Relaxed structures from a DFT study of trisilylamine adsorbed on chlorinated monoclinic HfO2(-111), with 2.3 terminal Cl and 6.9 bridging Cl per nm²

They can include metastable forms and reference structures, such as a clean host or a free molecule. Learned potentials proposed many of the starting structures, and made any amorphous part.

A slab (Cl24H9Hf36NO60Si3), relaxed in r2SCAN+rVV10 with the first 42 atoms held:
133
Lattice="11.8704 0 0 -4.9449 11.0328 0 0 0 32" pbc="T T F"
Cl 4.511 2.11 5
Cl -1.092 5.788 5.001
Cl 5.171 9.465 5
Cl -0.351 2.509 5.469
Cl 5.913 6.187 5.468
Cl 0.31 9.863 5.469
Cl 7.944 3.608 5.684
Cl 2.34 7.286 5.684
Cl -3.265 10.963 5.684
Cl 7.888 0.628 5.99
Cl 2.283 4.305 5.99
Cl -3.322 7.982 5.99
O 10.39 0.469 7.192
Hf 9.594 2.335 7.177
O 4.785 4.146 7.191
Hf 3.989 6.012 7.177
O -0.821 7.824 7.192
Hf -1.616 9.69 7.177
Hf 3.752 2.41 7.281
Hf -1.853 6.087 7.281
Hf 4.412 9.765 7.281
O 4.139 0.48 7.472
O -1.466 4.158 7.473
O 4.799 7.835 7.473
Hf 6.124 0.074 7.667
Hf 0.519 3.752 7.667
Hf 6.784 7.429 7.666
O 1.78 2.051 7.759
O 8.045 5.729 7.76
O 2.44 9.406 7.759
Hf 0.452 0.42 7.875
Hf 6.717 4.098 7.874
Hf 1.112 7.775 7.874
O 5.896 2.092 8.122
O 0.29 5.77 8.122
O 6.556 9.447 8.122
O -0.585 2.196 8.509
O 5.681 5.873 8.509
O 0.076 9.551 8.509
O 8.383 2.891 8.671
O 2.777 6.569 8.671
O -2.828 10.246 8.671
O 3.759 2.922 9.389
O -1.846 6.598 9.388
O 4.42 10.276 9.388
O 6.624 0.19 9.748
O 1.019 3.868 9.747
O 7.283 7.545 9.747
O 0.229 0.29 9.986
O 6.495 3.967 9.985
O 0.89 7.644 9.986
Hf 5.438 2.033 10.284
Hf -0.166 5.71 10.283
Hf 6.098 9.387 10.284
O 4.192 0.409 10.45
O -1.413 4.087 10.451
O 4.851 7.764 10.451
Hf -0.273 2.316 10.623
Hf 5.992 5.992 10.623
Hf 0.387 9.671 10.623
Hf 8.528 3.478 10.666
Hf 2.922 7.154 10.668
Hf -2.683 10.833 10.667
O 9.672 1.692 10.829
O 4.067 5.368 10.829
O -1.538 9.047 10.827
Hf 8.43 0.061 10.981
Hf 2.824 3.739 10.983
Hf -2.782 7.418 10.979
O 1.755 1.82 11.296
O 8.02 5.498 11.295
O 2.415 9.174 11.296
O 7.239 1.909 11.514
O 1.632 5.585 11.519
O -3.972 9.265 11.515
O 4.496 2.842 11.886
O -1.108 6.523 11.882
O 5.157 10.198 11.883
O -0.122 2.905 12.643
O 6.141 6.582 12.643
O 0.537 10.261 12.642
O 8.846 3.586 12.748
O 3.239 7.261 12.752
O -2.366 10.942 12.75
O 7.977 0.001 13.143
O 2.37 3.678 13.149
O -3.236 7.356 13.141
Hf 1.547 1.677 13.413
Hf 7.813 5.355 13.412
Hf 2.207 9.033 13.411
O 0.206 0.059 13.507
O 6.473 3.739 13.504
O 0.869 7.414 13.507
Hf 7.734 2.024 13.566
Hf 2.126 5.699 13.575
Hf -3.48 9.377 13.571
O 9.717 1.623 13.81
O 4.11 5.299 13.815
O -1.493 8.978 13.804
Hf 4.501 3.368 13.993
Hf -1.105 7.047 13.984
Hf 5.159 10.724 13.992
O 3.462 1.628 14.12
Hf -1.353 3.443 14.138
O -2.138 5.306 14.107
Hf 4.911 7.121 14.138
O 4.122 8.984 14.112
Hf -0.694 10.799 14.137
Cl 5.992 1.466 15.251
Cl 0.377 5.154 15.273
Cl 6.641 8.822 15.266
Cl 0.316 2.171 15.608
Cl 6.579 5.845 15.607
Cl 0.966 9.521 15.607
Cl 8.591 3.264 15.809
Cl 2.985 6.941 15.815
Cl -2.636 10.608 15.796
Cl 3.79 3.661 16.294
Cl -1.86 7.34 16.271
Cl 4.434 11.019 16.286
H 4.669 0.694 17.636
H 0.489 7.633 18.317
H -3.538 9.132 18.404
H 2.571 0.85 18.833
Si 3.969 0.356 18.9
H 1.559 9.723 18.917
N -1.029 9.672 19.127
Si 0.457 8.783 19.253
Si -2.54 8.89 19.475
H -2.275 7.436 19.601
H 4.684 1.042 20.005
H 0.665 8.266 20.629
H -3.115 9.389 20.751

A slab (Cl24H9Hf36NO60Si3), relaxed in r2SCAN+rVV10 with the first 42 atoms held:
133
Lattice="11.8704 0 0 -4.9449 11.0328 0 0 0 32" pbc="T T F"
Cl 4.511 2.11 5
Cl -1.092 5.788 5.001
Cl 5.171 9.465 5
Cl -0.351 2.509 5.469
Cl 5.913 6.187 5.468
Cl 0.31 9.863 5.469
Cl 7.944 3.608 5.684
Cl 2.34 7.286 5.684
Cl -3.265 10.963 5.684
Cl 7.888 0.628 5.99
Cl 2.283 4.305 5.99
Cl -3.322 7.982 5.99
O 10.39 0.469 7.192
Hf 9.594 2.335 7.177
O 4.785 4.146 7.191
Hf 3.989 6.012 7.177
O -0.821 7.824 7.192
Hf -1.616 9.69 7.177
Hf 3.752 2.41 7.281
Hf -1.853 6.087 7.281
Hf 4.412 9.765 7.281
O 4.139 0.48 7.472
O -1.466 4.158 7.473
O 4.799 7.835 7.473
Hf 6.124 0.074 7.667
Hf 0.519 3.752 7.667
Hf 6.784 7.429 7.666
O 1.78 2.051 7.759
O 8.045 5.729 7.76
O 2.44 9.406 7.759
Hf 0.452 0.42 7.875
Hf 6.717 4.098 7.874
Hf 1.112 7.775 7.874
O 5.896 2.092 8.122
O 0.29 5.77 8.122
O 6.556 9.447 8.122
O -0.585 2.196 8.509
O 5.681 5.873 8.509
O 0.076 9.551 8.509
O 8.383 2.891 8.671
O 2.777 6.569 8.671
O -2.828 10.246 8.671
O 3.76 2.922 9.389
O -1.846 6.598 9.388
O 4.42 10.276 9.388
O 6.624 0.19 9.748
O 1.019 3.868 9.748
O 7.283 7.545 9.747
O 0.229 0.289 9.986
O 6.495 3.967 9.985
O 0.89 7.644 9.986
Hf 5.438 2.033 10.284
Hf -0.166 5.71 10.283
Hf 6.098 9.387 10.284
O 4.192 0.409 10.451
O -1.413 4.087 10.452
O 4.851 7.764 10.452
Hf -0.273 2.315 10.623
Hf 5.992 5.992 10.623
Hf 0.387 9.671 10.623
Hf 8.528 3.478 10.666
Hf 2.922 7.153 10.668
Hf -2.683 10.832 10.667
O 9.672 1.691 10.829
O 4.067 5.368 10.829
O -1.538 9.047 10.827
Hf 8.43 0.061 10.981
Hf 2.824 3.739 10.983
Hf -2.783 7.418 10.98
O 1.755 1.82 11.297
O 8.02 5.497 11.295
O 2.415 9.174 11.296
O 7.239 1.909 11.515
O 1.633 5.585 11.519
O -3.972 9.264 11.515
O 4.496 2.842 11.886
O -1.108 6.523 11.882
O 5.157 10.198 11.883
O -0.122 2.905 12.644
O 6.141 6.582 12.643
O 0.537 10.261 12.643
O 8.846 3.586 12.749
O 3.239 7.261 12.752
O -2.366 10.941 12.751
O 7.977 0.001 13.144
O 2.37 3.678 13.149
O -3.236 7.356 13.142
Hf 1.547 1.676 13.414
Hf 7.813 5.355 13.412
Hf 2.207 9.033 13.412
O 0.206 0.058 13.507
O 6.473 3.738 13.505
O 0.869 7.413 13.507
Hf 7.733 2.023 13.567
Hf 2.126 5.699 13.575
Hf -3.48 9.376 13.572
O 9.717 1.623 13.81
O 4.11 5.299 13.815
O -1.494 8.978 13.805
Hf 4.501 3.367 13.994
Hf -1.105 7.047 13.984
Hf 5.158 10.724 13.993
O 3.462 1.628 14.12
Hf -1.353 3.443 14.138
O -2.138 5.306 14.107
Hf 4.911 7.121 14.138
O 4.122 8.983 14.113
Hf -0.694 10.798 14.138
Cl 5.992 1.466 15.253
Cl 0.377 5.153 15.274
Cl 6.641 8.822 15.267
Cl 0.316 2.171 15.609
Cl 6.578 5.845 15.607
Cl 0.966 9.52 15.607
Cl 8.591 3.264 15.81
Cl 2.985 6.94 15.815
Cl -2.636 10.608 15.799
Cl 3.789 3.66 16.294
Cl -1.858 7.339 16.272
Cl 4.434 11.019 16.287
H 4.678 0.682 17.646
H 0.515 7.614 18.304
H -3.513 9.11 18.421
Si 3.994 0.332 18.915
H 2.594 0.825 18.868
H 1.587 9.702 18.907
N -1 9.647 19.133
Si 0.488 8.76 19.245
Si -2.508 8.861 19.484
H -2.24 7.406 19.597
H 4.72 1.012 20.018
H 0.706 8.237 20.618
H -3.075 9.349 20.767

A slab (Cl24H9Hf36NO60Si3), relaxed in r2SCAN+rVV10 with the first 42 atoms held:
133
Lattice="11.8704 0 0 -4.9449 11.0328 0 0 0 32" pbc="T T F"
Cl 4.511 2.11 5
Cl -1.092 5.788 5.001
Cl 5.171 9.465 5
Cl -0.351 2.509 5.469
Cl 5.913 6.187 5.468
Cl 0.31 9.863 5.469
Cl 7.944 3.608 5.684
Cl 2.34 7.286 5.684
Cl -3.265 10.963 5.684
Cl 7.888 0.628 5.99
Cl 2.283 4.305 5.99
Cl -3.322 7.982 5.99
O 10.39 0.469 7.192
Hf 9.594 2.335 7.177
O 4.785 4.146 7.191
Hf 3.989 6.012 7.177
O -0.821 7.824 7.192
Hf -1.616 9.69 7.177
Hf 3.752 2.41 7.281
Hf -1.853 6.087 7.281
Hf 4.412 9.765 7.281
O 4.139 0.48 7.472
O -1.466 4.158 7.473
O 4.799 7.835 7.473
Hf 6.124 0.074 7.667
Hf 0.519 3.752 7.667
Hf 6.784 7.429 7.666
O 1.78 2.051 7.759
O 8.045 5.729 7.76
O 2.44 9.406 7.759
Hf 0.452 0.42 7.875
Hf 6.717 4.098 7.874
Hf 1.112 7.775 7.874
O 5.896 2.092 8.122
O 0.29 5.77 8.122
O 6.556 9.447 8.122
O -0.585 2.196 8.509
O 5.681 5.873 8.509
O 0.076 9.551 8.509
O 8.383 2.891 8.671
O 2.777 6.569 8.671
O -2.828 10.246 8.671
O 3.759 2.921 9.389
O -1.846 6.598 9.389
O 4.42 10.276 9.388
O 6.624 0.19 9.748
O 1.018 3.867 9.748
O 7.284 7.545 9.748
O 0.229 0.289 9.986
O 6.495 3.966 9.985
O 0.889 7.644 9.985
Hf 5.438 2.033 10.285
Hf -0.168 5.71 10.284
Hf 6.099 9.387 10.283
O 4.192 0.409 10.452
O -1.414 4.087 10.453
O 4.852 7.764 10.452
Hf -0.273 2.315 10.622
Hf 5.993 5.992 10.622
Hf 0.387 9.67 10.622
Hf 8.527 3.476 10.668
Hf 2.922 7.154 10.666
Hf -2.683 10.832 10.668
O 9.672 1.691 10.828
O 4.067 5.369 10.827
O -1.539 9.047 10.828
Hf 8.428 0.062 10.98
Hf 2.824 3.739 10.982
Hf -2.782 7.417 10.982
O 1.755 1.82 11.296
O 8.02 5.496 11.297
O 2.415 9.174 11.295
O 7.237 1.908 11.518
O 1.633 5.585 11.516
O -3.972 9.264 11.518
O 4.497 2.844 11.885
O -1.109 6.522 11.883
O 5.157 10.199 11.883
O -0.123 2.905 12.642
O 6.143 6.581 12.642
O 0.538 10.26 12.642
O 3.24 7.262 12.749
O 8.842 3.583 12.752
O -2.365 10.941 12.752
O 7.976 0 13.144
O 2.369 3.678 13.147
O -3.236 7.356 13.144
Hf 1.548 1.678 13.412
Hf 7.812 5.354 13.413
Hf 2.208 9.031 13.41
O 0.209 0.059 13.508
O 6.473 3.734 13.513
O 0.867 7.413 13.503
Hf 7.731 2.02 13.574
Hf 2.126 5.7 13.571
Hf -3.478 9.377 13.574
O 9.717 1.622 13.808
O 4.112 5.3 13.806
O -1.493 8.978 13.805
Hf 4.5 3.37 13.994
Hf -1.107 7.047 13.989
Hf 5.161 10.723 13.985
O 3.465 1.629 14.115
Hf -1.353 3.443 14.136
O -2.14 5.305 14.107
Hf 4.913 7.121 14.135
O 4.125 8.983 14.113
Hf -0.693 10.799 14.136
Cl 5.986 1.462 15.272
Cl 0.375 5.153 15.271
Cl 6.643 8.829 15.268
Cl 0.314 2.171 15.607
Cl 6.576 5.849 15.608
Cl 0.968 9.511 15.605
Cl 8.591 3.263 15.812
Cl 2.981 6.937 15.796
Cl -2.616 10.616 15.813
Cl 3.779 3.67 16.289
Cl -1.865 7.344 16.273
Cl 4.425 11.027 16.277
H 0.702 7.03 17.943
H 4.88 8.157 17.952
H 6.995 0.147 18.243
H 0.156 9.803 18.872
H 2.68 6.078 18.973
N 2.49 8.674 19.03
Si 1.658 7.15 19.072
Si 4.22 8.7 19.169
Si 1.57 10.138 19.183
H 4.642 10.106 19.376
H 0.897 6.987 20.337
H 4.667 7.877 20.322
H 1.638 10.689 20.56
